Relaxed structures: R-3m Sr3P2O8(0001) on Fm-3m Na2Se(111)

3 cells of Sr3P2O8(0001) on 4 of Na2Se(111), with [1-100] along [10-1]; the film is strained by +2.5% and +2.5% in the plane and −1.2% along its normal. The learned potential PET-MAD placed the film on the substrate, for up to three pairs of terminations. DFT then relaxed up to 6 Å on each side of the interface, with the rest of the substrate held and the rest of the film rigid, and the same atoms of each slab alone.

The interface (40 Na, 72 O, 18 P, 20 Se and 27 Sr atoms), relaxed in r2SCAN+rVV10:
177
Lattice="9.5255 0 0 -4.7628 8.2494 0 0 0 50.4" pbc="T T F"
Na 2.386 1.377 6.653
Na 7.148 1.377 6.653
Na 0.004 5.501 6.653
Na 4.767 5.501 6.653
Se 0.006 2.751 7.525
Se 4.769 2.751 7.525
Se -2.375 6.876 7.525
Se 2.388 6.876 7.525
Na 0.01 0.006 8.547
Na 4.773 0.006 8.547
Na -2.372 4.131 8.547
Na 2.391 4.131 8.547
Na -0.005 2.747 10.473
Na 4.758 2.747 10.473
Na -2.387 6.872 10.473
Na 2.376 6.872 10.473
Se 0 0 11.448
Se 4.763 0 11.448
Se -2.381 4.125 11.448
Se 2.381 4.125 11.448
Na 2.381 1.375 12.42
Na 7.144 1.375 12.42
Na 0 5.5 12.42
Na 4.763 5.5 12.42
Na 0 0 14.365
Na 4.763 0 14.365
Na -2.381 4.125 14.365
Na 2.381 4.125 14.365
Se 2.381 1.375 15.337
Se 7.144 1.375 15.337
Se 0 5.5 15.337
Se 4.763 5.5 15.337
Na 0 2.75 16.309
Na 4.763 2.75 16.309
Na -2.381 6.875 16.309
Na 2.381 6.875 16.309
Na 2.381 1.375 18.253
Na 7.144 1.375 18.253
Na 0 5.5 18.253
Na 4.763 5.5 18.253
Se 0 2.75 19.226
Se 4.763 2.75 19.226
Se -2.381 6.875 19.226
Se 2.381 6.875 19.226
Na 0.037 0.015 20.22
Na 4.762 0 20.206
Na 2.344 4.147 20.217
Na 7.137 4.082 20.218
Na 4.658 2.586 22.072
Na -2.2 6.868 22.08
Na 2.283 7.022 22.073
Na -0.015 2.737 22.39
Se 6.941 3.898 23.092
Se 2.277 4.38 23.097
Se -4.495 8.178 23.102
Se 4.762 0 23.316
Na 4.748 5.481 23.858
Na 7.675 0.096 24.834
Na 3.137 2.434 24.82
Na -1.385 5.598 24.843
Sr 6.329 2.721 25.943
Sr 1.562 5.438 25.952
Sr -3.228 8.22 25.957
O -0.832 1.488 26.442
O 1.422 2.63 26.434
O -0.693 4.012 26.439
O 4.086 4.157 26.39
O 6.178 5.553 26.381
O 3.925 6.666 26.379
O 3.976 1.214 26.534
O -0.745 6.932 26.537
O 1.428 8.233 26.54
P 4.73 5.46 26.937
P -0.034 2.711 26.963
P -0.034 8.21 27.041
O 6.343 2.799 28.314
O 1.617 5.398 28.318
O -3.296 8.192 28.321
Sr 3.124 2.74 28.405
Sr -1.648 5.428 28.406
Sr 3.179 8.197 28.406
O -0.028 2.712 28.498
O 4.732 5.469 28.468
O -0.038 8.212 28.572
P 6.322 2.732 29.845
P 1.57 5.442 29.849
P -3.233 8.203 29.852
O 2.264 1.231 30.341
O 7.062 1.457 30.331
O 4.853 2.713 30.346
O 0.096 5.439 30.335
O -2.481 6.939 30.35
O 7.043 3.996 30.394
O 2.305 4.186 30.393
O 2.287 6.724 30.352
O -4.688 8.194 30.396
Sr -0.034 2.708 30.911
Sr 4.729 5.458 30.911
Sr -0.034 8.208 30.911
Sr 3.14 2.708 32.422
Sr -1.623 5.458 32.422
Sr 3.14 8.208 32.422
O 0.795 1.216 32.972
O 5.607 1.422 32.971
O 7.785 2.736 32.969
O 5.558 3.966 32.972
O 0.844 4.172 32.971
O 3.023 5.486 32.969
O 0.795 6.716 32.972
O -3.918 6.922 32.971
O -1.74 8.235 32.969
P 6.317 2.708 33.483
P 1.554 5.458 33.483
P -3.208 8.208 33.483
O 3.144 2.705 34.822
O -1.619 5.455 34.822
O 3.144 8.205 34.822
Sr -0.036 2.709 34.917
Sr 4.727 5.458 34.917
Sr -0.035 8.208 34.917
O 6.319 2.708 35.013
O 1.556 5.457 35.013
O -3.206 8.207 35.013
P 3.142 2.707 36.352
P -1.621 5.457 36.352
P 3.142 8.207 36.352
O 8.614 1.244 36.863
O 3.901 1.451 36.866
O 1.673 2.679 36.863
O 3.851 3.994 36.863
O -0.862 4.201 36.866
O -3.089 5.429 36.863
O -0.912 6.744 36.863
O 3.901 6.95 36.866
O 1.673 8.179 36.863
Sr 6.316 2.708 37.414
Sr 1.554 5.458 37.414
Sr -3.209 8.208 37.414
Sr -0.035 2.708 38.925
Sr 4.728 5.458 38.925
Sr -0.035 8.208 38.925
O 7.16 1.225 39.458
O 2.416 1.43 39.454
O 4.61 2.718 39.455
O 2.397 3.974 39.458
O -2.347 4.18 39.454
O -0.153 5.467 39.455
O -2.366 6.724 39.458
O 2.416 6.929 39.454
O 4.61 8.217 39.455
P 3.141 2.707 39.95
P -1.622 5.457 39.95
P 3.141 8.207 39.95
O -0.031 2.694 41.317
O 4.732 5.444 41.317
O -0.031 8.194 41.317
O 3.142 2.703 41.484
Sr 6.315 2.714 41.483
O -1.621 5.452 41.484
Sr 1.552 5.464 41.483
Sr -3.211 8.214 41.483
O 3.142 8.202 41.484
P -0.034 2.706 42.857
P 4.729 5.456 42.857
P -0.034 8.206 42.857
O 5.413 1.242 43.381
O 0.735 1.475 43.393
O -1.489 2.66 43.385
O 0.65 3.992 43.381
O 5.498 4.224 43.393
O 3.274 5.41 43.385
O 5.413 6.742 43.381
O 0.735 6.974 43.393
O -1.489 8.159 43.385
Sr 3.142 2.707 43.753
Sr -1.621 5.457 43.753
Sr 3.142 8.207 43.753

The strained slab of R-3m Sr3P2O8(0001) alone (72 O, 18 P and 27 Sr atoms), relaxed in r2SCAN+rVV10:
117
Lattice="9.5255 0 0 -4.7628 8.2494 0 0 0 30.72" pbc="T T F"
Sr 6.328 2.71 6.524
Sr 1.564 5.458 6.525
Sr -3.198 8.208 6.527
O -0.655 1.405 6.812
O 4.107 4.155 6.803
O -0.656 6.904 6.811
O 6.184 0.075 6.932
O 3.91 1.163 6.914
O 1.423 2.824 6.94
O -0.85 3.914 6.907
O 6.185 5.572 6.942
O 3.912 6.663 6.916
P -0.043 2.695 7.416
P 4.719 5.441 7.417
P -0.042 8.193 7.415
Sr 7.957 0.023 8.802
O 6.245 2.64 8.793
Sr 3.204 2.775 8.802
O 1.48 5.393 8.793
Sr -1.558 5.517 8.802
O -3.282 8.142 8.793
O -0.117 2.613 8.952
O 4.644 5.344 8.952
O -0.105 8.106 8.952
P 6.299 2.693 10.326
P 1.536 5.443 10.326
P -3.227 8.192 10.326
O 2.272 1.227 10.779
O 7.049 1.433 10.829
O 4.839 2.69 10.849
O 7.034 3.977 10.779
O 2.284 4.182 10.828
O 0.076 5.441 10.85
O 2.272 6.726 10.779
O -2.478 6.931 10.828
O -4.688 8.19 10.848
Sr -0.04 2.705 11.353
Sr 4.723 5.454 11.353
Sr -0.04 8.204 11.353
Sr 3.134 2.705 12.864
Sr -1.628 5.454 12.864
Sr 3.134 8.204 12.864
O 0.789 1.213 13.415
O 5.601 1.419 13.414
O 7.779 2.732 13.412
O 5.552 3.963 13.415
O 0.838 4.169 13.414
O 3.017 5.482 13.412
O 0.789 6.713 13.415
O -3.924 6.918 13.414
O -1.746 8.232 13.412
P 6.311 2.705 13.925
P 1.548 5.455 13.925
P -3.214 8.204 13.925
O 3.138 2.702 15.265
O -1.625 5.451 15.265
O 3.138 8.201 15.265
Sr -0.041 2.705 15.36
Sr 4.721 5.455 15.36
Sr -0.041 8.205 15.36
O 6.313 2.704 15.455
O 1.551 5.454 15.455
O -3.212 8.204 15.455
P 3.136 2.704 16.794
P -1.627 5.454 16.794
P 3.136 8.203 16.794
O 8.608 1.241 17.305
O 3.895 1.447 17.308
O 1.667 2.675 17.305
O 3.845 3.99 17.305
O -0.868 4.197 17.308
O -3.095 5.425 17.305
O -0.918 6.74 17.305
O 3.895 6.947 17.308
O 1.667 8.175 17.305
Sr 6.311 2.705 17.857
Sr 1.548 5.454 17.857
Sr -3.215 8.204 17.857
Sr -0.041 2.705 19.368
Sr 4.722 5.454 19.368
Sr -0.041 8.204 19.368
O 7.154 1.221 19.9
O 2.41 1.426 19.896
O 4.604 2.714 19.898
O 2.391 3.971 19.9
O -2.353 4.176 19.896
O -0.159 5.464 19.898
O -2.372 6.721 19.9
O 2.41 6.926 19.896
O 4.604 8.214 19.898
P 3.135 2.703 20.392
P -1.628 5.453 20.392
P 3.135 8.203 20.392
O -0.037 2.69 21.759
O 4.726 5.44 21.759
O -0.037 8.19 21.759
O 3.136 2.699 21.926
Sr 6.309 2.711 21.925
O -1.627 5.449 21.926
Sr 1.546 5.461 21.925
Sr -3.216 8.21 21.925
O 3.136 8.198 21.926
P -0.04 2.703 23.3
P 4.723 5.453 23.3
P -0.04 8.202 23.3
O 5.407 1.239 23.824
O 0.729 1.471 23.836
O -1.494 2.656 23.827
O 0.644 3.989 23.824
O 5.492 4.221 23.836
O 3.268 5.406 23.827
O 5.407 6.739 23.824
O 0.729 6.971 23.836
O -1.494 8.156 23.827
Sr 3.136 2.704 24.196
Sr -1.627 5.454 24.196
Sr 3.136 8.204 24.196
